Relaxed surfaces of CaNiSi2O6 (C2/c)

Miller indices refer to the conventional cell with roughly a = 9.7 Å, b = 8.9 Å, c = 5.2 Å, beta = 105.9°. A slab's termination, or an adsorbate's site, needn't be the most stable one. Unless it was free, the lattice is the bulk crystal's, which may come from another functional.

A (110) slab with CO added as an adsorbate (CCa8Ni8O49Si16), relaxed in r2SCAN with the first 62 atoms held:
82
Lattice="5.2341 0 0 -2.5537 12.9133 0 0 0 29.3548" pbc="T T F"
O 0.559 5.783 6.665
O 1.899 12.24 6.665
Si 4.77 0.452 7.723
O 0.91 1.406 7.659
Si 0.875 6.908 7.723
O 2.249 7.863 7.66
O 3.62 1.653 7.886
O -0.275 8.108 7.886
Ca 0.098 4.026 8.014
Ca 1.439 10.483 8.014
Si 2.18 1.741 8.675
Si 3.519 8.198 8.676
O 1.965 3.294 9.108
O 0.939 6.023 9.109
O 3.305 9.75 9.108
O 2.28 12.479 9.108
Ni 2.56 5.179 9.789
Ni -1.333 11.635 9.788
O 2.153 0.631 9.885
O 3.493 7.088 9.885
O 4.326 4.428 10.319
O 0.432 10.884 10.319
Ni -0.026 6.351 10.789
Ni 1.314 12.808 10.788
O 4.618 1.781 10.922
O 0.724 8.237 10.923
Si 4.318 3.251 11.424
Si 0.424 9.708 11.424
O 1.734 5.538 11.586
O -2.159 11.995 11.585
Ca 1.302 1.186 12.007
Ca 2.642 7.642 12.007
O 2.892 3.25 12.294
O -1.002 9.706 12.295
O 0.288 3.516 12.572
O 1.629 9.973 12.571
Si 1.704 4.372 12.692
O -0.797 6.358 12.665
Si 3.044 10.829 12.692
O 0.543 12.815 12.665
Si 3.404 0.313 14.163
O 2.01 4.783 14.19
Si -0.491 6.77 14.163
O -1.883 11.24 14.19
O 4.819 1.169 14.283
O 0.925 7.626 14.283
O 2.215 1.436 14.56
O 3.555 7.892 14.56
Ca 3.806 3.5 14.848
Ca -0.088 9.957 14.848
O -0.521 5.604 15.269
O 0.819 12.061 15.269
Si 0.79 1.434 15.431
Si 2.13 7.891 15.431
O 0.489 2.905 15.932
O 1.829 9.362 15.932
Ni 1.239 4.791 16.066
Ni 2.58 11.248 16.066
O 0.782 0.258 16.536
O 2.122 6.714 16.536
O 2.955 4.054 16.97
O -0.939 10.511 16.97
Ni 3.894 5.976 17.072
Ni -0.012 12.413 17.065
O 3.122 1.386 17.74
O -0.732 7.851 17.729
O 1.613 11.576 17.745
O 0.279 5.116 17.752
Si 2.914 2.938 18.172
Si -0.958 9.396 18.176
Ca 4.996 0.653 18.833
Ca 1.145 7.106 18.843
O 1.485 3.044 18.98
O 2.835 9.492 18.961
Si 0.313 4.223 19.131
Si 1.683 10.686 19.128
O 4.188 3.253 19.187
O 0.308 9.735 19.196
O 0.561 5.338 20.218
O 1.998 11.812 20.188
C 2.947 6.556 20.881
O 3.25 6.264 21.922

A (110) slab with CO added as an adsorbate (CCa8Ni8O49Si16, net moment 2 μB), relaxed in r2SCAN with the first 62 atoms held:
82
Lattice="5.2341 0 0 -2.5537 12.9133 0 0 0 29.3548" pbc="T T F"
O 0.559 5.783 6.665
O 1.899 12.24 6.665
Si 4.77 0.452 7.723
O 0.91 1.406 7.659
Si 0.875 6.908 7.723
O 2.249 7.863 7.66
O 3.62 1.653 7.886
O -0.275 8.108 7.886
Ca 0.098 4.026 8.014
Ca 1.439 10.483 8.014
Si 2.18 1.741 8.675
Si 3.519 8.198 8.676
O 1.965 3.294 9.108
O 0.939 6.023 9.109
O 3.305 9.75 9.108
O 2.28 12.479 9.108
Ni 2.56 5.179 9.789
Ni -1.333 11.635 9.788
O 2.153 0.631 9.885
O 3.493 7.088 9.885
O 4.326 4.428 10.319
O 0.432 10.884 10.319
Ni -0.026 6.351 10.789
Ni 1.314 12.808 10.788
O 4.618 1.781 10.922
O 0.724 8.237 10.923
Si 4.318 3.251 11.424
Si 0.424 9.708 11.424
O 1.734 5.538 11.586
O -2.159 11.995 11.585
Ca 1.302 1.186 12.007
Ca 2.642 7.642 12.007
O 2.892 3.25 12.294
O -1.002 9.706 12.295
O 0.288 3.516 12.572
O 1.629 9.973 12.571
Si 1.704 4.372 12.692
O -0.797 6.358 12.665
Si 3.044 10.829 12.692
O 0.543 12.815 12.665
Si 3.404 0.313 14.163
O 2.01 4.783 14.19
Si -0.491 6.77 14.163
O -1.883 11.24 14.19
O 4.819 1.169 14.283
O 0.925 7.626 14.283
O 2.215 1.436 14.56
O 3.555 7.892 14.56
Ca 3.806 3.5 14.848
Ca -0.088 9.957 14.848
O -0.521 5.604 15.269
O 0.819 12.061 15.269
Si 0.79 1.434 15.431
Si 2.13 7.891 15.431
O 0.489 2.905 15.932
O 1.829 9.362 15.932
Ni 1.239 4.791 16.066
Ni 2.58 11.248 16.066
O 0.782 0.258 16.536
O 2.122 6.714 16.536
O 2.955 4.054 16.97
O -0.939 10.511 16.97
Ni 0.009 12.467 17.042
Ni 3.776 5.91 17.247
O 3.141 1.397 17.608
O 1.649 11.707 17.743
O 0.205 5.09 17.802
Si 2.869 2.901 18.108
O -0.481 8.225 18.158
Si -0.908 9.843 18.446
C -1.312 7.191 18.496
Ca -0.119 0.901 18.713
O 1.397 2.911 18.853
Si 0.252 4.102 19.132
O 2.86 9.833 19.127
O 4.111 3.18 19.18
Ca 1.273 6.778 19.155
Si 1.74 11.059 19.237
O 0.261 10.343 19.446
O 3.462 7.19 19.637
O 2.167 12.234 20.184
O 0.646 5.064 20.304

A (110) slab with H2O added as an adsorbate (Ca8H2Ni8O49Si16), relaxed in r2SCAN with the first 62 atoms held:
83
Lattice="5.2341 0 0 -2.5537 12.9133 0 0 0 29.3548" pbc="T T F"
O 0.559 5.783 6.665
O 1.899 12.24 6.665
Si 4.77 0.452 7.723
O 0.91 1.406 7.659
Si 0.875 6.908 7.723
O 2.249 7.863 7.66
O 3.62 1.653 7.886
O -0.275 8.108 7.886
Ca 0.098 4.026 8.014
Ca 1.439 10.483 8.014
Si 2.18 1.741 8.675
Si 3.519 8.198 8.676
O 1.965 3.294 9.108
O 0.939 6.023 9.109
O 3.305 9.75 9.108
O 2.28 12.479 9.108
Ni 2.56 5.179 9.789
Ni -1.333 11.635 9.788
O 2.153 0.631 9.885
O 3.493 7.088 9.885
O 4.326 4.428 10.319
O 0.432 10.884 10.319
Ni -0.026 6.351 10.789
Ni 1.314 12.808 10.788
O 4.618 1.781 10.922
O 0.724 8.237 10.923
Si 4.318 3.251 11.424
Si 0.424 9.708 11.424
O 1.734 5.538 11.586
O -2.159 11.995 11.585
Ca 1.302 1.186 12.007
Ca 2.642 7.642 12.007
O 2.892 3.25 12.294
O -1.002 9.706 12.295
O 0.288 3.516 12.572
O 1.629 9.973 12.571
Si 1.704 4.372 12.692
O -0.797 6.358 12.665
Si 3.044 10.829 12.692
O 0.543 12.815 12.665
Si 3.404 0.313 14.163
O 2.01 4.783 14.19
Si -0.491 6.77 14.163
O -1.883 11.24 14.19
O 4.819 1.169 14.283
O 0.925 7.626 14.283
O 2.215 1.436 14.56
O 3.555 7.892 14.56
Ca 3.806 3.5 14.848
Ca -0.088 9.957 14.848
O -0.521 5.604 15.269
O 0.819 12.061 15.269
Si 0.79 1.434 15.431
Si 2.13 7.891 15.431
O 0.489 2.905 15.932
O 1.829 9.362 15.932
Ni 1.239 4.791 16.066
Ni 2.58 11.248 16.066
O 0.782 0.258 16.536
O 2.122 6.714 16.536
O 2.955 4.054 16.97
O -0.939 10.511 16.97
Ni 3.874 5.946 17.062
Ni -0.016 12.415 17.139
O 3.201 1.407 17.675
O 0.268 5.111 17.745
O -0.815 7.832 17.745
O 1.651 11.575 17.764
Si 2.943 2.927 18.16
Si -0.958 9.394 18.165
Ca -0.111 0.729 18.754
Ca 1.08 7.085 18.818
O 1.49 3.002 18.936
Si 0.348 4.211 19.121
O 0.369 9.628 19.138
O 2.912 9.58 19.061
Si 1.666 10.671 19.121
O 4.204 3.267 19.191
O -0.792 12.488 19.7
H 0.134 12.325 20.056
O 0.682 5.327 20.184
O 1.748 11.794 20.245
H -1.393 11.939 20.237
